Relaxed structures from a DFT study of tBuNH2 adsorbed on hydroxylated monoclinic HfO2(-111), with 2.3 terminal OH and 2.3 bridging OH per nm²

They can include metastable forms and reference structures, such as a clean host or a free molecule. Learned potentials proposed many of the starting structures, and made any amorphous part.

A slab (C4H23Hf36NO78), relaxed in r2SCAN+rVV10 with the first 45 atoms held:
142
Lattice="11.8704 0 0 -4.9449 11.0328 0 0 0 32" pbc="T T F"
H 5.751 0.775 5.004
H 0.148 4.439 5
H 6.411 8.122 5.001
O 6.536 0.742 5.556
O 0.933 4.409 5.553
O 7.196 8.091 5.554
H 7.313 2.317 5.789
H 1.708 5.995 5.787
H -3.897 9.674 5.787
O 7.827 3.063 6.194
O 2.221 6.74 6.193
O -3.384 10.418 6.194
O 10.59 0.437 6.717
O 4.985 4.115 6.717
O -0.62 7.793 6.717
O 4.18 0.523 6.891
O -1.425 4.201 6.891
O 4.84 7.878 6.891
O 1.743 1.992 7.309
Hf 9.5 2.307 7.263
O 8.008 5.67 7.308
Hf 3.895 5.984 7.263
O 2.403 9.348 7.307
Hf -1.71 9.662 7.263
Hf 6.26 0.164 7.485
O 8.253 0.694 7.528
Hf 3.756 2.563 7.468
Hf 0.655 3.841 7.484
O 2.648 4.372 7.528
Hf -1.849 6.241 7.467
Hf 6.92 7.519 7.484
O -2.957 8.05 7.527
Hf 4.416 9.918 7.467
Hf 0.508 0.409 7.787
Hf 6.774 4.087 7.787
Hf 1.168 7.764 7.787
O 5.817 2.115 8.188
O 0.213 5.793 8.187
O 6.478 9.47 8.187
O -0.555 2.245 8.378
O 5.71 5.923 8.378
O 0.104 9.6 8.378
O 8.502 3.201 8.729
O 2.897 6.879 8.728
O -2.708 10.556 8.728
O 3.699 2.768 9.433
O -1.906 6.455 9.442
O 4.361 10.12 9.433
O 6.613 0.148 9.781
O 1.005 3.832 9.793
O 7.284 7.503 9.8
O 0.205 0.296 9.94
O 6.471 3.979 9.939
O 0.866 7.656 9.942
Hf 5.492 1.976 10.293
Hf -0.134 5.67 10.325
Hf 6.159 9.329 10.297
Hf -0.268 2.281 10.541
Hf 6.003 5.96 10.542
Hf 0.393 9.632 10.547
O 4.223 0.414 10.61
O -1.387 4.088 10.61
O 4.885 7.771 10.608
O 9.625 1.681 10.675
O 4.019 5.361 10.675
Hf 2.908 7.177 10.744
O -1.579 9.036 10.691
Hf -2.698 10.848 10.747
Hf 8.51 3.492 10.752
Hf 8.362 0.119 10.98
Hf 2.755 3.797 10.975
Hf -2.822 7.46 11.026
O 1.768 1.796 11.346
O 8.035 5.469 11.365
O 2.429 9.154 11.353
O 7.23 1.946 11.502
O 1.633 5.631 11.512
O -3.966 9.304 11.515
O 4.548 3.003 11.845
O 5.207 10.363 11.842
O -1.064 6.652 11.898
O -0.275 2.555 12.573
O 5.98 6.216 12.572
O 0.388 9.916 12.577
O 8.797 3.504 12.911
O 3.211 7.213 12.907
O -2.407 10.898 12.913
O 2.42 3.66 13.078
O -3.181 7.336 13.134
O 3.09 11.021 13.084
Hf 1.472 1.687 13.496
Hf 7.724 5.351 13.502
Hf 2.129 9.042 13.5
O 6.245 8.753 13.718
O 5.597 1.398 13.757
Hf 7.59 1.926 13.807
Hf 4.494 3.214 13.805
O -0.005 5.07 13.817
Hf 1.988 5.617 13.755
Hf -3.627 9.302 13.788
Hf 5.15 10.569 13.805
O 0.914 7.462 13.95
O 0.232 0.11 13.976
Hf -1.266 3.465 14.039
O 6.503 3.773 14.013
Hf -1.139 6.884 13.964
Hf 5.005 7.156 14.028
Hf -0.607 10.834 14.031
O 9.666 1.571 14.42
O 4.055 5.248 14.388
O -1.57 8.971 14.426
O 3.259 1.674 14.573
O 9.482 5.286 14.565
O 3.917 9.021 14.578
O 0.43 2.7 15.103
O 6.674 6.402 15.104
O 1.061 10.053 15.116
H 0.954 3.437 15.489
H 7.172 7.175 15.477
H 1.582 10.803 15.509
O 7.314 1.327 15.738
O 1.769 5.108 15.749
O 7.892 8.773 15.721
H 2.622 5.058 16.192
H 0.452 6.391 16.156
H 8.118 1.276 16.261
N -0.45 6.871 16.273
H -3.204 8.745 16.286
H -0.213 7.858 16.377
H -1.943 4.609 16.78
H 8.818 6.793 17.099
H -0.227 4.377 17.219
C -1.164 4.86 17.501
C -0.988 6.374 17.579
C -2.322 7.039 17.87
H -2.208 8.126 17.935
H -1.467 4.472 18.475
H 0.984 6.237 18.469
C 0.024 6.715 18.675
H 0.182 7.795 18.735
H -2.715 6.697 18.829
H -0.328 6.37 19.649

A slab (C4H23Hf36NO78), relaxed in r2SCAN+rVV10 with the first 45 atoms held:
142
Lattice="11.8704 0 0 -4.9449 11.0328 0 0 0 32" pbc="T T F"
H 5.751 0.775 5.004
H 0.148 4.439 5
H 6.411 8.122 5.001
O 6.536 0.742 5.556
O 0.933 4.409 5.553
O 7.196 8.091 5.554
H 7.313 2.317 5.789
H 1.708 5.995 5.787
H -3.897 9.674 5.787
O 7.827 3.063 6.194
O 2.221 6.74 6.193
O -3.384 10.418 6.194
O 10.59 0.437 6.717
O 4.985 4.115 6.717
O -0.62 7.793 6.717
O 4.18 0.523 6.891
O -1.425 4.201 6.891
O 4.84 7.878 6.891
O 1.743 1.992 7.309
Hf 9.5 2.307 7.263
O 8.008 5.67 7.308
Hf 3.895 5.984 7.263
O 2.403 9.348 7.307
Hf -1.71 9.662 7.263
Hf 6.26 0.164 7.485
O 8.253 0.694 7.528
Hf 3.756 2.563 7.468
Hf 0.655 3.841 7.484
O 2.648 4.372 7.528
Hf -1.849 6.241 7.467
Hf 6.92 7.519 7.484
O -2.957 8.05 7.527
Hf 4.416 9.918 7.467
Hf 0.508 0.409 7.787
Hf 6.774 4.087 7.787
Hf 1.168 7.764 7.787
O 5.817 2.115 8.188
O 0.213 5.793 8.187
O 6.478 9.47 8.187
O -0.555 2.245 8.378
O 5.71 5.923 8.378
O 0.104 9.6 8.378
O 8.502 3.201 8.729
O 2.897 6.879 8.728
O -2.708 10.556 8.728
O 3.699 2.763 9.434
O -1.908 6.447 9.433
O 4.362 10.12 9.434
O 6.611 0.147 9.794
O 1.009 3.825 9.784
O 7.277 7.506 9.79
O 0.207 0.297 9.939
O 6.469 3.975 9.936
O 0.863 7.66 9.945
Hf 5.493 1.974 10.293
Hf -0.113 5.655 10.291
Hf 6.154 9.332 10.291
Hf -0.268 2.276 10.541
Hf 5.997 5.953 10.544
O 4.223 0.413 10.617
O -1.382 4.088 10.607
O 4.888 7.767 10.616
Hf 0.388 9.638 10.595
O 9.626 1.676 10.679
Hf 8.512 3.489 10.748
O 4.023 5.36 10.677
Hf 2.903 7.178 10.749
O -1.588 9.035 10.693
Hf -2.69 10.852 10.754
Hf 8.357 0.115 10.983
Hf 2.757 3.801 10.978
Hf -2.85 7.469 10.987
O 8.034 5.462 11.349
O 1.772 1.793 11.352
O 2.435 9.152 11.354
O 7.231 1.95 11.51
O 1.63 5.636 11.496
O -3.971 9.313 11.517
O 4.558 3.002 11.844
O -1.066 6.668 11.839
O 5.213 10.343 11.843
O -0.276 2.544 12.568
O 5.991 6.215 12.579
O 0.385 9.906 12.623
O 8.807 3.517 12.917
O 3.206 7.197 12.917
O -2.385 10.902 12.958
O 2.43 3.682 13.062
O -3.213 7.312 13.084
O 3.097 11.022 13.079
Hf 1.469 1.692 13.496
Hf 7.748 5.346 13.497
Hf 2.115 9.041 13.506
O 0.003 5.054 13.742
O 5.595 1.402 13.828
Hf 7.595 1.922 13.807
Hf 4.501 3.234 13.8
Hf 1.988 5.606 13.803
Hf -1.11 6.873 13.798
O 6.279 8.749 13.81
Hf -3.582 9.287 13.776
Hf 5.16 10.567 13.796
O 0.244 0.102 13.977
Hf -1.256 3.465 14.035
O 6.516 3.775 14.003
Hf 5.003 7.152 14.027
O 0.909 7.437 14.013
Hf -0.627 10.866 14.183
O -1.539 8.849 14.291
O 9.681 1.565 14.402
O 4.067 5.258 14.424
O 3.248 1.738 14.551
O -2.342 5.325 14.574
O 3.935 9.018 14.564
O 0.418 2.712 15.101
O 6.692 6.373 15.116
O 1.177 10.057 15.103
H 0.934 3.47 15.488
H 7.249 7.05 15.537
H 1.692 10.803 15.503
O 1.715 4.99 15.732
O 7.392 1.341 15.751
O -3.715 8.993 15.803
H 8.23 1.304 16.219
H 7.338 9.262 16.23
H 2.522 4.936 16.25
H -2.117 9.908 16.361
N -1.258 10.472 16.429
H -0.518 9.793 16.608
H 2.281 1.771 16.679
H 4.815 1.882 16.795
H 1.414 0.438 17.448
C 2.273 1.108 17.541
C 3.572 0.319 17.636
H 5.711 0.692 17.725
C 4.774 1.25 17.683
H 2.137 1.707 18.443
H 4.717 1.896 18.562
H -2.236 9.757 18.829
C -1.397 10.456 18.875
H -0.472 9.878 18.956
H 3.446 0.024 19.781

A slab (C4H23Hf36NO78), relaxed in r2SCAN+rVV10 with the first 45 atoms held:
142
Lattice="11.8704 0 0 -4.9449 11.0328 0 0 0 32" pbc="T T F"
H 5.751 0.775 5.004
H 0.148 4.439 5
H 6.411 8.122 5.001
O 6.536 0.742 5.556
O 0.933 4.409 5.553
O 7.196 8.091 5.554
H 7.313 2.317 5.789
H 1.708 5.995 5.787
H -3.897 9.674 5.787
O 7.827 3.063 6.194
O 2.221 6.74 6.193
O -3.384 10.418 6.194
O 10.59 0.437 6.717
O 4.985 4.115 6.717
O -0.62 7.793 6.717
O 4.18 0.523 6.891
O -1.425 4.201 6.891
O 4.84 7.878 6.891
O 1.743 1.992 7.309
Hf 9.5 2.307 7.263
O 8.008 5.67 7.308
Hf 3.895 5.984 7.263
O 2.403 9.348 7.307
Hf -1.71 9.662 7.263
Hf 6.26 0.164 7.485
O 8.253 0.694 7.528
Hf 3.756 2.563 7.468
Hf 0.655 3.841 7.484
O 2.648 4.372 7.528
Hf -1.849 6.241 7.467
Hf 6.92 7.519 7.484
O -2.957 8.05 7.527
Hf 4.416 9.918 7.467
Hf 0.508 0.409 7.787
Hf 6.774 4.087 7.787
Hf 1.168 7.764 7.787
O 5.817 2.115 8.188
O 0.213 5.793 8.187
O 6.478 9.47 8.187
O -0.555 2.245 8.378
O 5.71 5.923 8.378
O 0.104 9.6 8.378
O 8.502 3.201 8.729
O 2.897 6.879 8.728
O -2.708 10.556 8.728
O 3.698 2.763 9.434
O -1.909 6.446 9.433
O 4.361 10.12 9.434
O 6.61 0.147 9.794
O 1.009 3.825 9.784
O 7.276 7.505 9.79
O 0.206 0.297 9.939
O 6.469 3.974 9.936
O 0.863 7.66 9.945
Hf 5.492 1.974 10.293
Hf -0.113 5.655 10.291
Hf 6.154 9.332 10.291
Hf -0.268 2.276 10.541
Hf 5.996 5.953 10.544
O 4.223 0.413 10.618
O -1.382 4.088 10.608
O 4.888 7.767 10.616
Hf 0.387 9.638 10.595
O 9.626 1.675 10.679
Hf 8.512 3.488 10.748
O 4.022 5.36 10.676
Hf 2.903 7.178 10.749
O -1.589 9.035 10.693
Hf -2.69 10.852 10.754
Hf 8.356 0.115 10.983
Hf 2.757 3.801 10.978
Hf -2.851 7.468 10.987
O 8.033 5.462 11.349
O 1.772 1.793 11.352
O 2.435 9.152 11.353
O 7.23 1.949 11.51
O 1.63 5.636 11.495
O -3.972 9.313 11.517
O 4.558 3.002 11.844
O -1.066 6.668 11.838
O 5.213 10.344 11.842
O -0.278 2.542 12.568
O 5.989 6.213 12.579
O 0.384 9.906 12.623
O 8.806 3.516 12.917
O 3.206 7.197 12.916
O -2.386 10.902 12.958
O 2.429 3.681 13.062
O -3.214 7.311 13.084
O 3.096 11.022 13.079
Hf 1.468 1.692 13.497
Hf 7.747 5.345 13.497
Hf 2.114 9.04 13.505
O 0.002 5.053 13.739
O 5.593 1.402 13.828
Hf 7.593 1.921 13.808
Hf 4.5 3.234 13.8
Hf 1.987 5.606 13.802
Hf -1.111 6.872 13.798
O 6.278 8.748 13.806
Hf -3.583 9.286 13.775
Hf 5.16 10.566 13.796
O 0.243 0.101 13.98
Hf -1.256 3.464 14.035
O 6.515 3.774 14.004
Hf 5.002 7.151 14.027
O 0.908 7.436 14.012
Hf -0.628 10.865 14.182
O -1.539 8.848 14.289
O 9.68 1.564 14.404
O 4.066 5.258 14.423
O 3.248 1.738 14.55
O -2.342 5.324 14.574
O 3.935 9.018 14.564
O 0.417 2.712 15.101
O 6.692 6.373 15.116
O 1.176 10.056 15.103
H 0.934 3.471 15.488
H 7.248 7.053 15.534
H 1.692 10.802 15.503
O 1.712 4.99 15.731
O 7.388 1.339 15.752
O -3.718 8.987 15.801
H 8.229 1.3 16.217
H 7.337 9.259 16.229
H 2.518 4.939 16.252
H -2.114 9.894 16.356
N -1.26 10.466 16.428
H -0.515 9.792 16.604
H 2.253 1.751 16.69
H 4.773 1.896 16.807
H 1.4 0.399 17.441
C 2.25 1.08 17.545
C 3.559 0.306 17.637
H 5.693 0.711 17.721
C 4.747 1.254 17.69
H 2.103 1.668 18.453
H 4.685 1.89 18.575
H -2.235 9.732 18.823
C -1.402 10.438 18.873
H -0.472 9.867 18.952
H 3.434 0 19.782
